Relaxed surfaces of TiO2 (C2/m)

Miller indices refer to the conventional cell with roughly a = 14.8 Å, b = 3.8 Å, c = 12.7 Å, beta = 98.8°. A slab's termination, or an adsorbate's site, needn't be the most stable one. Unless it was free, the lattice is the bulk crystal's, which may come from another functional.

A (201) slab with H2O added as an adsorbate (H2O81Ti40), relaxed in r2SCAN with the first 38 atoms held:
123
Lattice="7.5016 0 0 -1.8754 15.6542 0 0 0 25.2372" pbc="T T F"
O -0.002 5.009 6.017
O 3.748 5.008 6.017
O -0.002 1.179 6.053
O 3.749 1.179 6.053
O 1.873 3.366 6.213
O 5.624 3.366 6.213
O 1.873 7.279 6.305
O 5.625 7.278 6.305
Ti 1.872 5.458 6.379
Ti 5.623 5.458 6.379
Ti -0.002 2.926 6.5
Ti 3.749 2.926 6.5
O 1.873 13.136 6.503
O 5.625 13.137 6.501
O -0.002 14.739 6.544
O 3.749 14.738 6.542
O -0.001 10.914 6.584
O 3.749 10.914 6.582
Ti 1.873 15.147 6.834
Ti 5.624 15.146 6.833
Ti -0.002 12.712 6.87
Ti 3.749 12.713 6.869
Ti 1.874 7.806 8.088
Ti 5.623 7.805 8.088
O 1.873 5.702 8.155
O 5.623 5.701 8.155
O -0.002 8.235 8.168
O 3.749 8.233 8.167
O -0.002 2.806 8.3
O 3.749 2.806 8.3
O 1.875 9.789 8.325
O 5.623 9.79 8.326
Ti -0.002 10.248 8.296
Ti 3.75 10.252 8.294
O -0.003 12.319 8.613
O 3.75 12.317 8.612
O 1.874 15.23 8.618
O 5.624 15.228 8.618
O -0.003 5.039 9.996
O 3.747 5.041 9.993
Ti -0.003 3.053 10.063
Ti 3.748 3.068 10.059
Ti 1.869 5.537 10.074
Ti 5.626 5.536 10.074
O 1.871 7.336 10.115
O 5.625 7.336 10.116
O -0.003 10.57 10.325
O 3.75 10.57 10.326
O 1.871 3.415 10.444
O 5.623 3.415 10.442
Ti 1.874 14.962 10.426
Ti 5.625 14.981 10.432
Ti -0.005 12.538 10.632
Ti 3.753 12.538 10.633
O 1.874 12.96 10.566
O 5.625 12.96 10.573
O -0.003 14.549 10.593
O 3.751 14.55 10.594
O -0.002 1.248 10.721
O 3.745 1.245 10.705
O 1.873 5.606 12.023
O 5.622 5.605 12.024
O -0.002 7.958 12.137
O 3.749 7.958 12.136
Ti -0.001 9.971 12.095
Ti 3.749 9.972 12.095
O 1.874 9.547 12.161
O 5.624 9.547 12.162
O -0.003 3.433 12.298
O 3.746 3.434 12.289
Ti 1.874 7.541 12.3
Ti 5.624 7.541 12.299
O 0.002 11.935 12.405
O 3.747 11.935 12.405
Ti 3.748 1.312 12.648
O 1.875 15.164 12.614
O 5.628 15.172 12.62
Ti -0.004 1.313 12.706
O 5.62 1.811 12.737
Ti 1.871 3.785 12.668
Ti 5.622 3.783 12.667
O 1.873 1.81 12.754
O 1.874 7.28 14.112
O 5.623 7.279 14.112
O -0.001 10.185 14.118
O 3.748 10.185 14.119
O 5.619 4.047 14.428
O 1.868 4.059 14.427
Ti -0.001 12.253 14.433
Ti 3.754 12.251 14.436
O 1.877 12.71 14.409
O 5.626 12.706 14.402
O -0.027 1.135 14.612
O 3.765 1.141 14.565
O 0.005 14.264 14.556
O 3.75 14.264 14.569
Ti 1.877 14.694 14.636
Ti 5.628 14.701 14.645
Ti 1.872 7.357 15.895
Ti 5.624 7.356 15.894
Ti -0.003 9.79 15.859
Ti 3.748 9.789 15.86
Ti 1.867 3.927 16.221
Ti 5.619 3.923 16.223
O -0.003 7.765 16.189
O 3.748 7.762 16.191
O 1.873 9.366 16.233
O 5.623 9.365 16.232
O -0.003 11.588 16.15
O 3.753 11.586 16.153
Ti 3.749 1.397 16.331
Ti 0.013 1.382 16.439
O 1.871 15.23 16.428
O 5.652 15.182 16.424
O -0.008 3.466 16.516
O 3.741 3.496 16.51
O 1.885 1.841 16.684
O 5.597 1.847 16.738
O 1.861 5.672 16.68
O 5.629 5.668 16.679
H 0.134 0.085 18.691
O -0.093 1.025 18.655
H 6.459 1.064 18.823

A (201) slab with H2O added as an adsorbate (H2O81Ti40), relaxed in r2SCAN with the first 38 atoms held:
123
Lattice="7.5016 0 0 -1.8754 15.6542 0 0 0 25.2372" pbc="T T F"
O -0.002 5.009 6.017
O 3.748 5.008 6.017
O -0.002 1.179 6.053
O 3.749 1.179 6.053
O 1.873 3.366 6.213
O 5.624 3.366 6.213
O 1.873 7.279 6.305
O 5.625 7.278 6.305
Ti 1.872 5.458 6.379
Ti 5.623 5.458 6.379
Ti -0.002 2.926 6.5
Ti 3.749 2.926 6.5
O 1.873 13.136 6.503
O 5.625 13.137 6.501
O -0.002 14.739 6.544
O 3.749 14.738 6.542
O -0.001 10.914 6.584
O 3.749 10.914 6.582
Ti 1.873 15.147 6.834
Ti 5.624 15.146 6.833
Ti -0.002 12.712 6.87
Ti 3.749 12.713 6.869
Ti 1.874 7.806 8.088
Ti 5.623 7.805 8.088
O 1.873 5.702 8.155
O 5.623 5.701 8.155
O -0.002 8.235 8.168
O 3.749 8.233 8.167
O -0.002 2.806 8.3
O 3.749 2.806 8.3
O 1.875 9.789 8.325
O 5.623 9.79 8.326
Ti -0.002 10.248 8.296
Ti 3.75 10.252 8.294
O -0.003 12.319 8.613
O 3.75 12.317 8.612
O 1.874 15.23 8.618
O 5.624 15.228 8.618
O -0.002 5.041 9.991
O 3.749 5.042 9.992
Ti -0.002 3.064 10.059
Ti 3.749 3.065 10.059
Ti 1.872 5.536 10.075
Ti 5.624 5.535 10.074
O 1.868 7.337 10.116
O 5.627 7.336 10.115
O -0.001 10.571 10.341
O 3.745 10.572 10.325
O 1.873 3.416 10.44
O 5.624 3.416 10.44
Ti 1.871 14.965 10.428
Ti 5.629 14.964 10.427
Ti -0.001 12.523 10.633
Ti 3.75 12.54 10.635
O 1.873 12.96 10.567
O 5.627 12.959 10.567
O 3.75 14.549 10.594
O -0.001 14.552 10.594
O -0.002 1.246 10.709
O 3.748 1.247 10.708
O 1.872 5.606 12.02
O 5.625 5.606 12.021
O -0.005 7.962 12.149
O 3.745 7.967 12.118
Ti -0.005 9.987 12.142
Ti 3.747 9.974 12.094
O 1.868 9.554 12.182
O 5.623 9.553 12.166
O -0.002 3.438 12.291
O 3.749 3.438 12.292
Ti 1.868 7.546 12.293
Ti 5.623 7.548 12.289
O 0.001 11.944 12.41
O 3.753 11.947 12.404
O 1.878 15.172 12.618
O 5.624 15.171 12.621
Ti -0.002 1.315 12.659
Ti 3.749 1.316 12.658
O 1.873 1.812 12.739
O 5.624 1.813 12.739
Ti 1.873 3.788 12.672
Ti 5.624 3.788 12.671
O 1.884 7.264 14.1
O 5.6 7.276 14.099
O 3.759 10.199 14.104
O -0.024 10.209 14.166
O 1.872 4.05 14.432
O 5.624 4.051 14.432
Ti 0.005 12.253 14.445
Ti 3.754 12.261 14.437
O 1.881 12.723 14.402
O 5.626 12.723 14.419
O -0.003 1.158 14.579
O 3.75 1.157 14.578
O 0.002 14.285 14.562
O 3.753 14.278 14.57
Ti 1.874 14.704 14.641
Ti 5.629 14.702 14.643
Ti 3.74 9.784 15.839
Ti 1.865 7.356 15.88
Ti 5.616 7.357 15.879
Ti 0.004 9.808 15.956
Ti 1.872 3.929 16.23
Ti 5.623 3.93 16.23
O -0.01 7.772 16.154
O 3.74 7.759 16.181
O 1.879 9.367 16.202
O 5.6 9.363 16.25
O 3.748 11.581 16.151
O 0.026 11.651 16.159
Ti -0.002 1.398 16.352
Ti 3.749 1.398 16.352
O 1.873 15.232 16.431
O 5.629 15.232 16.432
O -0.003 3.49 16.523
O 3.749 3.493 16.523
O 1.873 1.848 16.72
O 5.623 1.848 16.72
O 1.864 5.676 16.679
O 5.625 5.68 16.678
O -0.08 9.995 18.238
H 0.105 10.941 18.315
H -1.028 9.926 18.403

A (201) slab with H2O added as an adsorbate (H2O81Ti40), relaxed in r2SCAN with the first 38 atoms held:
123
Lattice="7.5016 0 0 -1.8754 15.6542 0 0 0 25.2372" pbc="T T F"
O -0.002 5.009 6.017
O 3.748 5.008 6.017
O -0.002 1.179 6.053
O 3.749 1.179 6.053
O 1.873 3.366 6.213
O 5.624 3.366 6.213
O 1.873 7.279 6.305
O 5.625 7.278 6.305
Ti 1.872 5.458 6.379
Ti 5.623 5.458 6.379
Ti -0.002 2.926 6.5
Ti 3.749 2.926 6.5
O 1.873 13.136 6.503
O 5.625 13.137 6.501
O -0.002 14.739 6.544
O 3.749 14.738 6.542
O -0.001 10.914 6.584
O 3.749 10.914 6.582
Ti 1.873 15.147 6.834
Ti 5.624 15.146 6.833
Ti -0.002 12.712 6.87
Ti 3.749 12.713 6.869
Ti 1.874 7.806 8.088
Ti 5.623 7.805 8.088
O 1.873 5.702 8.155
O 5.623 5.701 8.155
O -0.002 8.235 8.168
O 3.749 8.233 8.167
O -0.002 2.806 8.3
O 3.749 2.806 8.3
O 1.875 9.789 8.325
O 5.623 9.79 8.326
Ti -0.002 10.248 8.296
Ti 3.75 10.252 8.294
O -0.003 12.319 8.613
O 3.75 12.317 8.612
O 1.874 15.23 8.618
O 5.624 15.228 8.618
O -0.003 5.028 10.003
O 3.747 5.037 9.994
Ti -0.003 3.025 10.071
Ti 3.747 3.068 10.059
Ti 1.864 5.532 10.07
Ti 5.631 5.532 10.07
O 1.869 7.333 10.111
O 5.628 7.333 10.112
O -0.006 10.57 10.321
O 3.754 10.571 10.322
O 1.869 3.409 10.45
O 5.625 3.41 10.448
Ti 1.874 14.964 10.428
Ti 5.625 15.011 10.429
Ti -0.009 12.545 10.628
Ti 3.757 12.544 10.63
O 1.874 12.967 10.563
O 5.624 12.964 10.583
O -0.006 14.556 10.596
O 3.754 14.557 10.598
O 3.744 1.247 10.709
O -0.003 1.245 10.752
O 1.87 5.608 12.02
O 5.625 5.607 12.02
O -0.002 7.958 12.132
O 3.75 7.958 12.128
Ti 0 9.972 12.088
Ti 3.748 9.972 12.088
O 1.874 9.547 12.152
O 5.625 9.55 12.164
O -0.003 3.413 12.327
O 3.746 3.435 12.285
Ti 1.874 7.544 12.297
Ti 5.625 7.544 12.297
O 0.011 11.93 12.4
O 3.738 11.931 12.4
O 1.873 15.164 12.61
O 5.63 15.165 12.632
Ti 3.746 1.313 12.654
Ti 1.878 3.794 12.662
Ti 5.615 3.792 12.661
Ti -0.006 1.356 12.826
O 1.875 1.818 12.781
O 5.617 1.818 12.763
O 1.876 7.286 14.108
O 5.624 7.28 14.107
O 0.011 10.179 14.119
O 3.739 10.178 14.119
O 1.882 4.091 14.414
O 5.616 4.078 14.415
Ti 0.005 12.237 14.426
Ti 3.747 12.236 14.429
O 1.876 12.696 14.414
O 5.626 12.682 14.363
O 0.002 14.244 14.544
O 3.75 14.244 14.547
Ti 5.625 14.676 14.485
O 3.763 1.127 14.562
Ti 1.876 14.692 14.634
O -0.031 1.006 14.651
Ti 1.873 7.359 15.893
Ti 5.627 7.355 15.891
Ti -0.001 9.787 15.862
Ti 3.75 9.785 15.861
Ti 1.887 3.936 16.204
Ti 5.614 3.928 16.206
O -0.001 7.77 16.181
O 3.75 7.761 16.185
O 1.875 9.37 16.24
O 5.625 9.364 16.232
O -0.021 11.589 16.15
O 3.77 11.585 16.151
Ti 3.762 1.397 16.33
O 1.877 15.223 16.419
O 0.001 3.455 16.491
O 3.75 3.53 16.483
O 5.649 15.112 16.452
Ti 0.026 1.465 16.716
O 1.918 1.876 16.662
O 5.582 1.874 16.688
O 1.855 5.678 16.678
O 5.647 5.673 16.676
H -1.714 14.483 17.166
O 0.013 1.205 18.516
H 6.711 0.961 18.983

A (201) slab with NH3 added as an adsorbate (H3NO80Ti40), relaxed in r2SCAN with the first 38 atoms held:
124
Lattice="7.5016 0 0 -1.8754 15.6542 0 0 0 25.2372" pbc="T T F"
O -0.002 5.009 6.017
O 3.748 5.008 6.017
O -0.002 1.179 6.053
O 3.749 1.179 6.053
O 1.873 3.366 6.213
O 5.624 3.366 6.213
O 1.873 7.279 6.305
O 5.625 7.278 6.305
Ti 1.872 5.458 6.379
Ti 5.623 5.458 6.379
Ti -0.002 2.926 6.5
Ti 3.749 2.926 6.5
O 1.873 13.136 6.503
O 5.625 13.137 6.501
O -0.002 14.739 6.544
O 3.749 14.738 6.542
O -0.001 10.914 6.584
O 3.749 10.914 6.582
Ti 1.873 15.147 6.834
Ti 5.624 15.146 6.833
Ti -0.002 12.712 6.87
Ti 3.749 12.713 6.869
Ti 1.874 7.806 8.088
Ti 5.623 7.805 8.088
O 1.873 5.702 8.155
O 5.623 5.701 8.155
O -0.002 8.235 8.168
O 3.749 8.233 8.167
O -0.002 2.806 8.3
O 3.749 2.806 8.3
O 1.875 9.789 8.325
O 5.623 9.79 8.326
Ti -0.002 10.248 8.296
Ti 3.75 10.252 8.294
O -0.003 12.319 8.613
O 3.75 12.317 8.612
O 1.874 15.23 8.618
O 5.624 15.228 8.618
O -0.018 5.014 10.006
O 3.736 5.035 10.004
Ti -0.018 3.038 10.07
Ti 3.733 3.047 10.063
Ti 1.859 5.526 10.073
Ti 5.607 5.533 10.07
O 1.872 7.322 10.113
O 5.615 7.33 10.109
O -0.026 10.541 10.285
O 3.768 10.586 10.355
Ti 5.615 14.976 10.425
O 1.851 3.398 10.471
O 5.612 3.398 10.479
O 1.874 12.952 10.531
O 3.773 14.525 10.519
Ti 1.883 14.957 10.453
Ti 0.006 12.549 10.583
O 5.635 12.942 10.628
O -0.011 14.536 10.587
O 3.71 1.28 10.717
Ti 3.75 12.53 10.655
O -0.038 1.243 10.798
O 1.862 5.592 12.025
O 5.61 5.607 12.02
Ti 0.003 9.91 12.031
O -0.005 7.934 12.101
O 3.75 7.956 12.141
O 1.883 9.523 12.117
Ti 3.739 10.001 12.139
O 5.618 9.556 12.184
O 3.732 3.42 12.321
Ti 1.886 7.531 12.294
Ti 5.61 7.545 12.301
O 0.115 11.859 12.345
O -0.028 3.4 12.359
O 3.666 11.972 12.45
O 2.02 15.161 12.408
O 5.538 15.165 12.621
Ti 3.762 1.217 12.681
Ti 1.871 3.771 12.669
Ti 5.586 3.804 12.671
Ti -0.022 1.328 12.782
O 1.843 1.787 12.822
O 5.597 1.812 12.928
O 0.061 14.134 13.915
O 1.868 7.307 14.105
O 5.63 7.295 14.103
O 0.061 10.14 14.068
O 3.695 10.195 14.146
Ti 0.034 12.161 14.253
O 5.677 12.597 14.299
O 1.876 4.131 14.426
O 5.575 4.218 14.411
Ti 3.76 12.351 14.538
Ti 5.717 14.568 14.462
O 3.523 0.825 14.634
O 0.037 0.878 14.769
O 1.846 12.765 14.75
O 3.904 14.223 14.841
Ti 1.415 14.597 15.172
Ti -0.002 9.809 15.836
Ti 1.871 7.429 15.891
Ti 5.625 7.421 15.888
Ti 3.749 9.822 15.875
O -0.078 11.576 16.078
Ti 1.89 4.057 16.218
Ti 5.564 4.072 16.193
O -0.001 7.79 16.171
O 3.745 7.81 16.174
O 5.628 9.387 16.22
O 3.852 11.616 16.21
N -0.467 14.461 16.204
Ti 3.733 1.514 16.321
O 1.87 9.414 16.262
Ti -0.014 1.693 16.457
O 5.57 2.026 16.466
O -0.029 3.618 16.526
O 3.73 3.639 16.536
H -0.551 13.493 16.531
O 1.876 2.026 16.641
O 1.863 5.774 16.725
O 5.612 5.778 16.744
O 1.898 15.469 16.838
H -0.537 15.023 17.05
O 7.361 0.622 17.926
H 6.51 0.215 18.124

A (201) slab with NH3 added as an adsorbate (H3NO80Ti40), relaxed in r2SCAN with the first 38 atoms held:
124
Lattice="7.5016 0 0 -1.8754 15.6542 0 0 0 25.2372" pbc="T T F"
O -0.002 5.009 6.017
O 3.748 5.008 6.017
O -0.002 1.179 6.053
O 3.749 1.179 6.053
O 1.873 3.366 6.213
O 5.624 3.366 6.213
O 1.873 7.279 6.305
O 5.625 7.278 6.305
Ti 1.872 5.458 6.379
Ti 5.623 5.458 6.379
Ti -0.002 2.926 6.5
Ti 3.749 2.926 6.5
O 1.873 13.136 6.503
O 5.625 13.137 6.501
O -0.002 14.739 6.544
O 3.749 14.738 6.542
O -0.001 10.914 6.584
O 3.749 10.914 6.582
Ti 1.873 15.147 6.834
Ti 5.624 15.146 6.833
Ti -0.002 12.712 6.87
Ti 3.749 12.713 6.869
Ti 1.874 7.806 8.088
Ti 5.623 7.805 8.088
O 1.873 5.702 8.155
O 5.623 5.701 8.155
O -0.002 8.235 8.168
O 3.749 8.233 8.167
O -0.002 2.806 8.3
O 3.749 2.806 8.3
O 1.875 9.789 8.325
O 5.623 9.79 8.326
Ti -0.002 10.248 8.296
Ti 3.75 10.252 8.294
O -0.003 12.319 8.613
O 3.75 12.317 8.612
O 1.874 15.23 8.618
O 5.624 15.228 8.618
O -0.002 5.039 9.991
O 3.749 5.04 9.992
Ti -0.002 3.062 10.059
Ti 3.749 3.062 10.059
Ti 1.873 5.532 10.074
Ti 5.625 5.531 10.074
O 1.869 7.335 10.118
O 5.628 7.335 10.117
O -0.001 10.572 10.345
O 3.749 10.573 10.325
O 1.873 3.415 10.44
O 5.624 3.416 10.44
Ti 1.868 14.961 10.427
Ti 5.63 14.961 10.426
Ti -0.002 12.516 10.632
Ti 3.748 12.543 10.634
O 1.872 12.96 10.565
O 5.626 12.96 10.566
O 3.749 14.548 10.595
O -0.002 14.554 10.594
O -0.002 1.246 10.709
O 3.748 1.247 10.709
O 1.872 5.604 12.019
O 5.625 5.604 12.019
O -0.002 7.964 12.143
O 3.749 7.968 12.116
Ti 3.75 9.975 12.092
O 1.871 9.554 12.175
O 5.626 9.555 12.175
Ti -0.001 9.992 12.159
O -0.002 3.437 12.291
O 3.749 3.438 12.292
Ti 1.87 7.55 12.278
Ti 5.628 7.55 12.278
O -0.002 11.95 12.41
O 3.749 11.948 12.405
O 1.876 15.171 12.622
O 5.621 15.171 12.622
Ti -0.002 1.315 12.658
Ti 3.749 1.315 12.657
O 1.873 1.811 12.739
O 5.624 1.812 12.738
Ti 1.873 3.788 12.67
Ti 5.624 3.788 12.671
O 1.883 7.268 14.092
O 5.615 7.269 14.092
O 3.748 10.197 14.102
O -0.002 10.218 14.17
O 1.873 4.049 14.432
O 5.624 4.048 14.433
Ti -0.001 12.242 14.446
Ti 3.75 12.265 14.435
O 1.876 12.723 14.413
O 5.622 12.723 14.413
O -0.004 1.159 14.579
O 3.75 1.158 14.579
O -0.002 14.29 14.563
O 3.749 14.275 14.573
Ti 1.867 14.702 14.643
Ti 5.629 14.702 14.643
Ti 3.748 9.782 15.833
Ti 1.872 7.355 15.867
Ti 5.625 7.356 15.867
Ti -0.002 9.819 15.995
Ti 1.873 3.931 16.23
Ti 5.624 3.931 16.23
O -0.002 7.767 16.172
O 3.749 7.755 16.174
O 1.891 9.36 16.224
O 5.607 9.361 16.223
O 3.75 11.578 16.151
O -0.003 11.658 16.166
Ti -0.002 1.399 16.351
Ti 3.749 1.399 16.351
O 1.871 15.235 16.434
O 5.627 15.235 16.434
O -0.002 3.493 16.528
O 3.749 3.495 16.528
O 5.624 1.85 16.724
O 1.874 1.851 16.722
O 1.869 5.68 16.68
O 5.629 5.68 16.68
N -0.002 9.995 18.268
H -0.822 10.531 18.527
H 0.812 10.538 18.53
H 0.002 9.128 18.793

A (201) slab with NH3 added as an adsorbate (H3NO80Ti40), relaxed in r2SCAN with the first 38 atoms held:
124
Lattice="7.5016 0 0 -1.8754 15.6542 0 0 0 25.2372" pbc="T T F"
O -0.002 5.009 6.017
O 3.748 5.008 6.017
O -0.002 1.179 6.053
O 3.749 1.179 6.053
O 1.873 3.366 6.213
O 5.624 3.366 6.213
O 1.873 7.279 6.305
O 5.625 7.278 6.305
Ti 1.872 5.458 6.379
Ti 5.623 5.458 6.379
Ti -0.002 2.926 6.5
Ti 3.749 2.926 6.5
O 1.873 13.136 6.503
O 5.625 13.137 6.501
O -0.002 14.739 6.544
O 3.749 14.738 6.542
O -0.001 10.914 6.584
O 3.749 10.914 6.582
Ti 1.873 15.147 6.834
Ti 5.624 15.146 6.833
Ti -0.002 12.712 6.87
Ti 3.749 12.713 6.869
Ti 1.874 7.806 8.088
Ti 5.623 7.805 8.088
O 1.873 5.702 8.155
O 5.623 5.701 8.155
O -0.002 8.235 8.168
O 3.749 8.233 8.167
O -0.002 2.806 8.3
O 3.749 2.806 8.3
O 1.875 9.789 8.325
O 5.623 9.79 8.326
Ti -0.002 10.248 8.296
Ti 3.75 10.252 8.294
O -0.003 12.319 8.613
O 3.75 12.317 8.612
O 1.874 15.23 8.618
O 5.624 15.228 8.618
O -0.003 5.044 9.994
O 3.75 5.044 9.995
Ti 0.005 3.071 10.059
Ti 3.742 3.071 10.059
Ti 1.873 5.523 10.084
Ti 5.624 5.535 10.076
O 1.873 7.33 10.123
O 5.624 7.337 10.114
O -0.004 10.574 10.325
O 3.751 10.573 10.323
O 1.873 3.416 10.416
O 5.624 3.422 10.449
Ti 1.874 14.968 10.429
Ti 5.625 14.97 10.428
Ti -0.003 12.539 10.629
Ti 3.748 12.541 10.628
O 1.874 12.962 10.564
O 5.624 12.962 10.566
O -0.002 14.551 10.59
O 3.749 14.55 10.593
O -0.004 1.25 10.703
O 3.749 1.25 10.704
O 1.873 5.602 12.031
O 5.625 5.611 12.025
O -0.004 7.967 12.123
O 3.752 7.966 12.125
Ti 0 9.974 12.096
Ti 3.751 9.977 12.092
O 1.874 9.555 12.153
O 5.625 9.555 12.163
O 0.002 3.44 12.305
O 3.744 3.44 12.306
Ti 1.874 7.546 12.266
Ti 5.624 7.547 12.292
O 0 11.944 12.402
O 3.748 11.941 12.399
Ti 0.002 1.325 12.649
Ti 3.745 1.324 12.648
O 1.87 15.173 12.605
O 5.629 15.174 12.607
O 1.873 1.814 12.742
O 5.624 1.814 12.734
Ti 5.623 3.786 12.669
Ti 1.873 3.798 12.76
O 1.875 7.304 14.084
O 5.625 7.284 14.109
O -0.004 10.192 14.114
O 3.752 10.199 14.116
O 5.62 4.05 14.435
Ti -0.001 12.269 14.425
Ti 3.749 12.26 14.425
O 1.875 12.716 14.398
O 5.623 12.719 14.392
O 1.876 4.004 14.501
O 3.749 14.277 14.542
O -0.004 1.146 14.566
O 3.75 1.143 14.567
O -0.001 14.272 14.555
Ti 1.876 14.702 14.627
Ti 5.621 14.7 14.624
Ti 1.875 7.4 15.858
Ti 5.626 7.364 15.889
Ti -0.006 9.809 15.855
Ti 3.755 9.809 15.858
O -0.007 11.607 16.142
O 3.755 11.606 16.145
Ti 5.622 3.925 16.227
O -0.003 7.785 16.177
O 3.754 7.784 16.18
O 1.875 9.392 16.227
O 5.626 9.378 16.238
Ti -0.002 1.381 16.336
Ti 3.746 1.382 16.337
Ti 1.873 3.943 16.389
O 1.885 15.218 16.417
O 5.612 15.216 16.415
O -0.018 3.479 16.543
O 3.761 3.479 16.556
O 1.874 5.733 16.647
O 1.873 1.792 16.72
O 5.624 1.831 16.716
O 5.63 5.679 16.696
N 1.856 3.987 18.669
H 1.056 4.541 18.95
H 2.687 4.476 18.979
H 1.816 3.091 19.136

A (201) slab with NH3 added as an adsorbate (H3NO80Ti40), relaxed in r2SCAN with the first 38 atoms held:
124
Lattice="7.5016 0 0 -1.8754 15.6542 0 0 0 25.2372" pbc="T T F"
O -0.002 5.009 6.017
O 3.748 5.008 6.017
O -0.002 1.179 6.053
O 3.749 1.179 6.053
O 1.873 3.366 6.213
O 5.624 3.366 6.213
O 1.873 7.279 6.305
O 5.625 7.278 6.305
Ti 1.872 5.458 6.379
Ti 5.623 5.458 6.379
Ti -0.002 2.926 6.5
Ti 3.749 2.926 6.5
O 1.873 13.136 6.503
O 5.625 13.137 6.501
O -0.002 14.739 6.544
O 3.749 14.738 6.542
O -0.001 10.914 6.584
O 3.749 10.914 6.582
Ti 1.873 15.147 6.834
Ti 5.624 15.146 6.833
Ti -0.002 12.712 6.87
Ti 3.749 12.713 6.869
Ti 1.874 7.806 8.088
Ti 5.623 7.805 8.088
O 1.873 5.702 8.155
O 5.623 5.701 8.155
O -0.002 8.235 8.168
O 3.749 8.233 8.167
O -0.002 2.806 8.3
O 3.749 2.806 8.3
O 1.875 9.789 8.325
O 5.623 9.79 8.326
Ti -0.002 10.248 8.296
Ti 3.75 10.252 8.294
O -0.003 12.319 8.613
O 3.75 12.317 8.612
O 1.874 15.23 8.618
O 5.624 15.228 8.618
O -0.002 5.04 9.992
O 3.748 5.039 9.997
Ti 3.749 3.048 10.065
Ti -0.002 3.069 10.058
Ti 1.878 5.536 10.074
Ti 5.62 5.535 10.074
O 1.875 7.336 10.116
O 5.623 7.335 10.116
O 0 10.57 10.325
O 3.747 10.571 10.326
O 1.873 3.415 10.443
O 5.624 3.415 10.443
Ti 1.874 14.985 10.435
Ti 5.624 14.96 10.424
Ti 0.002 12.54 10.632
Ti 3.744 12.539 10.633
O 1.873 12.959 10.572
O 5.624 12.96 10.566
O 0 14.55 10.593
O 3.747 14.549 10.593
O -0.003 1.245 10.703
O 3.748 1.248 10.72
O 1.873 5.606 12.023
O 5.625 5.605 12.023
O -0.002 7.957 12.136
O 3.749 7.957 12.137
Ti -0.002 9.973 12.094
Ti 3.75 9.972 12.094
O 1.873 9.547 12.162
O 5.624 9.546 12.159
O -0.002 3.435 12.29
O 3.749 3.431 12.296
Ti 1.873 7.541 12.298
Ti 5.624 7.54 12.298
O -0.005 11.935 12.405
O 3.751 11.935 12.405
Ti -0.002 1.311 12.645
O 1.873 15.171 12.617
O 5.624 15.163 12.615
Ti 3.748 1.311 12.719
O 1.87 1.81 12.744
O 5.627 1.81 12.745
Ti 1.874 3.783 12.664
Ti 5.623 3.782 12.664
O 1.874 7.278 14.112
O 5.625 7.278 14.112
O -0.003 10.184 14.117
O 3.749 10.185 14.117
O 1.883 4.054 14.425
O 5.614 4.054 14.425
Ti 0.001 12.254 14.435
Ti 3.745 12.255 14.435
O 1.873 12.706 14.402
O 5.624 12.711 14.41
O -0.002 1.141 14.561
O 3.749 1.13 14.612
O -0.005 14.265 14.566
O 3.751 14.265 14.566
Ti 1.873 14.707 14.649
Ti 5.624 14.695 14.636
Ti 1.875 7.355 15.893
Ti 5.625 7.355 15.894
Ti -0.001 9.788 15.856
Ti 3.75 9.789 15.856
Ti 1.876 3.924 16.217
Ti 5.621 3.924 16.217
O -0.001 7.76 16.192
O 3.75 7.764 16.192
O 1.874 9.363 16.232
O 5.625 9.364 16.232
O 0.001 11.584 16.152
O 3.746 11.585 16.152
Ti -0.002 1.401 16.325
O 1.872 15.18 16.428
O 5.623 15.234 16.431
Ti 3.749 1.372 16.467
O -0.002 3.501 16.509
O 3.749 3.47 16.542
O 5.645 1.85 16.709
O 1.852 1.85 16.71
O 1.883 5.669 16.684
O 5.618 5.669 16.684
N 3.749 1.036 18.699
H 2.934 0.474 18.919
H 4.57 0.48 18.909
H 3.748 1.856 19.294
